Crystal record: RbAuSeTe2 (C2/c)

RbAuSeTe2 was built from RbAuSeS2 (C2/c; itself a constructed crystal) by replacing S by Te.

Our DFT code relaxed the cell in r2SCAN, with our DFT code's soft PAW datasets, plane waves to 500 eV, Gaussian smearing of 0.02 eV. That geometry also served for the hybrid HSE06 (our DFT code). A copy was also relaxed with PBEsol (our DFT code) and the machine-learned potential MACE-MPA-0.

Computing times, on virtual CPUs of a shared AMD EPYC server
Method | k-points | One run
r2SCAN (our DFT code) | 5×5×4 | 2.5 min on 1 CPU
PBEsol (our DFT code) | 5×5×4 | 90 s on 1 CPU
r2SCAN+D3(BJ)-ATM (our DFT code) | 5×5×4 | 71 s on 1 CPU
TASK (GPAW) | 5×5×4 | not given
DD-RSH-CAM (VASP) | 3×3×2 | not given
HSE06 (our DFT code) | 3×3×2 | 49 s on 2 CPUs
MACE-MPA-0 | n/a | under 1 s on 1 CPU
One run is the wall time to compute the 10-atom cell from scratch, at fixed geometry with those k-points, plus any analysis of its bands, orbitals and charges, which differs between methods. One run of DD-RSH-CAM (VASP) leaves out the run for its permittivity.

Spin-orbit coupling is left out of the properties listed below, though the crystal holds Te.

The crystal is monoclinic (C2/c). Its primitive cell in POSCAR format:
RbAuSeTe2
1.0
3.4569 -6.3693 0.1108
3.4569 6.3693 0.1108
-2.0834 0 8.0521
Te Se Rb Au
4 2 2 2
Direct
0.8123 0.6815 0.5559
0.1877 0.3185 0.4441
0.3185 0.1877 0.9441
0.6815 0.8123 0.0559
0.1888 0.8112 0.75
0.8112 0.1888 0.25
0.8162 0.1838 0.75
0.1838 0.8162 0.25
0.546 0.454 0.75
0.454 0.546 0.25

At 0 K, r2SCAN finds a vibration that is very soft or unstable.

Property | Method and value
Band gap (eV) | r2SCAN gives 0.79, HSE06 gives 1.19, PBEsol gives 0.50
Formation energy (eV/atom) | r2SCAN gives −0.498, PBEsol gives −0.376, MACE-MPA-0 gives −0.447
Volume per atom (Å³) | r2SCAN gives 35.75, PBEsol gives 33.08, MACE-MPA-0 gives 37.16
Bulk modulus (GPa) | PBEsol gives 17
Harmonic-mean electron mass (m_e) | r2SCAN gives 0.632, PBEsol gives 0.203
Harmonic-mean hole mass (m_e) | r2SCAN gives 0.63, PBEsol gives 0.47

In r2SCAN the gap is indirect.